Relaxed crystal structures

TiNiBe (Pnma), relaxed in r2SCAN:
{"group": "Pnma", "cell": {"a": 5.657, "b": 3.848, "c": 6.478}, "sites": [["Ti", "4c", 0.019, 0.25, 0.1883], ["Be", "4c", 0.1526, 0.25, 0.5636], ["Ni", "4c", 0.2655, 0.25, 0.8922]]}

TiNiBe (Pnma), no spin, relaxed in r2SCAN:
{"group": "Pnma", "cell": {"a": 5.948, "b": 3.706, "c": 6.325}, "sites": [["Ti", "4c", -0.0058, 0.25, 0.1855], ["Ni", "4c", 0.1534, 0.25, 0.5616], ["Be", "4c", 0.2928, 0.25, 0.8873]]}

VNiBe (Pnma), relaxed in r2SCAN:
{"group": "Pnma", "cell": {"a": 6.142, "b": 2.857, "c": 7.106}, "sites": [["V", "4c", 0.0306, 0.25, 0.1554], ["Ni", "4c", 0.1409, 0.25, 0.5816], ["Be", "4c", 0.2739, 0.25, 0.8714]]}

NbNiBe (Pnma), no spin, relaxed in r2SCAN:
{"group": "Pnma", "cell": {"a": 6.131, "b": 3.367, "c": 6.948}, "sites": [["Nb", "4c", 0.0217, 0.25, 0.1763], ["Ni", "4c", 0.1407, 0.25, 0.5666], ["Be", "4c", 0.2761, 0.25, 0.8802]]}

CrNiB (Pnma), relaxed in r2SCAN:
{"group": "Pnma", "cell": {"a": 5.5, "b": 3.226, "c": 6.361}, "sites": [["Cr", "4c", 0.0256, 0.25, 0.1705], ["Ni", "4c", 0.1478, 0.25, 0.5605], ["B", "4c", 0.2714, 0.25, 0.8705]]}
